Relaxed point defects in YIr3Sn2 (P6mm)

Each is one defect in a periodic cell, named by the atoms that it adds and removes. Nearby atoms may have rearranged, and its site needn't be the most stable one. Unless it was free, the lattice is the bulk crystal's, which may come from another functional.

One interstitial He atom (HeIr24Sn16Y8), relaxed in r2SCAN with the lattice free:
49
Lattice="0 0.0001 -8.5203 -5.7079 -9.8863 0.0001 -5.7079 9.8863 -0.0001" pbc="T T T"
Y -5.708 -9.865 -8.267
Ir -7.16 -7.35 -7.735
Ir -4.256 -7.35 -7.735
Ir -5.708 -4.919 -7.749
Ir -9.964 -2.494 -7.735
Ir -7.132 -2.452 -7.748
Ir -4.284 -2.452 -7.748
Ir -1.452 -2.494 -7.735
Ir -8.511 0.021 -7.735
Ir -2.904 0.021 -7.735
Ir -7.132 2.495 -7.748
Ir -4.284 2.495 -7.748
Ir -5.708 4.961 -7.749
He -5.708 -9.863 -5.887
Sn -5.708 -6.59 -5.628
Sn -5.708 -3.275 -5.638
Sn -8.579 -1.617 -5.627
Sn -2.837 -1.617 -5.627
Sn -8.579 1.658 -5.628
Sn -2.837 1.658 -5.628
Sn -5.708 3.316 -5.638
Sn -5.708 6.632 -5.628
Y -8.562 -4.923 -4.424
Y -2.854 -4.923 -4.424
Y -5.708 0.021 -4.424
Y -5.708 -9.866 -3.614
Ir -7.165 -7.342 -3.481
Ir -4.251 -7.342 -3.481
Ir -5.708 -4.918 -3.488
Ir -9.958 -2.504 -3.481
Ir -7.131 -2.453 -3.488
Ir -4.285 -2.453 -3.488
Ir -1.457 -2.504 -3.481
Ir -8.501 0.021 -3.481
Ir -2.915 0.021 -3.481
Ir -7.131 2.495 -3.488
Ir -4.285 2.495 -3.488
Ir -5.708 4.959 -3.489
Sn -5.708 -6.589 -1.366
Sn -5.708 -3.275 -1.377
Sn -8.578 -1.618 -1.366
Sn -2.838 -1.618 -1.366
Sn -8.578 1.659 -1.366
Sn -2.838 1.659 -1.366
Sn -5.708 3.316 -1.377
Sn -5.708 6.63 -1.366
Y -8.562 -4.922 -0.16
Y -2.854 -4.922 -0.16
Y -5.708 0.021 -0.159
